Relaxed surfaces of FeCoAl2 (P4/mmm)

Miller indices refer to the conventional cell with roughly a = 4.0 Å, c = 2.8 Å. A slab's termination, or an adsorbate's site, needn't be the most stable one. Unless it was free, the lattice is the bulk crystal's, which may come from another functional.

A (111) slab with Cl added as an adsorbate (Al30ClCo15Fe15, net moment 14.5 μB), relaxed in r2SCAN with the first 36 atoms held:
61
Lattice="6.5972 4.6878 0 -1.698 9.3756 0 0 0 22.2327" pbc="T T F"
Al 0.768 2.213 5.697
Al 3.975 4.685 5.697
Al 2.401 6.9 5.697
Al 0.644 9.373 5.697
Al 5.608 9.373 5.697
Al 4.034 11.588 5.697
Co 3.255 2.313 5.85
Co -0.076 7.001 5.85
Co 4.888 7.001 5.85
Fe 1.465 4.568 5.925
Fe 6.429 4.568 5.925
Fe 3.098 9.256 5.925
Fe 0.078 3.583 7.735
Fe 5.042 3.583 7.735
Fe 1.711 8.27 7.735
Co 1.692 1.202 7.852
Al 2.536 3.532 7.879
Al 0.839 5.921 7.879
Co 3.325 5.89 7.852
Al 5.803 5.921 7.879
Al -0.795 8.22 7.879
Al 4.169 8.22 7.879
Al 2.472 10.609 7.879
Co 4.958 10.578 7.852
Co 0.032 0.023 9.866
Al 0.849 2.367 9.866
Fe 3.331 2.367 9.866
Al -0.817 4.711 9.866
Co 1.666 4.711 9.866
Al 4.148 4.711 9.866
Fe 0 7.055 9.866
Al 2.482 7.055 9.866
Fe 4.964 7.055 9.866
Al 0.817 9.399 9.866
Co 3.299 9.399 9.866
Al 4.115 11.743 9.866
Al 0.786 5.904 11.839
Al 2.418 10.57 11.837
Co 0.024 3.526 11.918
Al 2.515 3.507 11.852
Al 5.748 5.895 11.851
Al -0.83 8.198 11.862
Co 1.645 8.225 11.873
Al 4.14 8.185 11.867
Co 3.295 12.907 11.877
Fe 1.601 1.156 12.031
Fe 3.247 5.858 11.999
Fe 4.878 10.53 11.981
Fe 1.808 4.881 13.796
Fe 3.467 9.537 13.806
Fe 0.155 0.14 13.891
Co 4.981 6.999 13.922
Co 0.049 7.089 13.886
Co 1.72 11.714 13.874
Al 1.029 2.579 14.034
Al 4.207 4.615 13.951
Al -0.693 4.726 13.997
Al 2.533 7.22 14.025
Al 0.95 9.383 14.015
Al 4.195 11.87 14.032
Cl -0.248 1.646 15.76

A (111) slab with Cl added as an adsorbate (Al30ClCo15Fe15, net moment 14.8 μB), relaxed in r2SCAN with the first 36 atoms held:
61
Lattice="6.5972 4.6878 0 -1.698 9.3756 0 0 0 22.2327" pbc="T T F"
Al 0.768 2.213 5.697
Al 3.975 4.685 5.697
Al 2.401 6.9 5.697
Al 0.644 9.373 5.697
Al 5.608 9.373 5.697
Al 4.034 11.588 5.697
Co 3.255 2.313 5.85
Co -0.076 7.001 5.85
Co 4.888 7.001 5.85
Fe 1.465 4.568 5.925
Fe 6.429 4.568 5.925
Fe 3.098 9.256 5.925
Fe 0.078 3.583 7.735
Fe 5.042 3.583 7.735
Fe 1.711 8.27 7.735
Co 1.692 1.202 7.852
Al 2.536 3.532 7.879
Al 0.839 5.921 7.879
Co 3.325 5.89 7.852
Al 5.803 5.921 7.879
Al -0.795 8.22 7.879
Al 4.169 8.22 7.879
Al 2.472 10.609 7.879
Co 4.958 10.578 7.852
Co 0.032 0.023 9.866
Al 0.849 2.367 9.866
Fe 3.331 2.367 9.866
Al -0.817 4.711 9.866
Co 1.666 4.711 9.866
Al 4.148 4.711 9.866
Fe 0 7.055 9.866
Al 2.482 7.055 9.866
Fe 4.964 7.055 9.866
Al 0.817 9.399 9.866
Co 3.299 9.399 9.866
Al 4.115 11.743 9.866
Al 2.478 3.483 11.844
Al 0.783 5.884 11.842
Al 4.116 8.18 11.842
Al 2.407 10.57 11.844
Fe 1.655 1.176 11.932
Co -0.012 3.543 11.865
Co 4.985 3.542 11.905
Al 5.815 5.878 11.896
Al -0.832 8.246 11.896
Co 1.644 8.198 11.865
Fe 3.247 5.827 11.991
Fe 4.873 10.525 11.991
Fe 1.779 4.808 13.81
Fe 3.427 9.474 13.81
Al 0.876 2.448 13.92
Co 3.351 2.381 13.879
Co 0.016 7.045 13.858
Co 4.96 7.073 13.858
Al 0.902 9.398 13.92
Al -0.714 4.684 14.036
Al 4.197 4.687 14.009
Al 2.49 7.16 14.036
Al 4.109 11.797 14.009
Fe 0.069 0.049 14.128
Cl 0.834 0.593 16.121
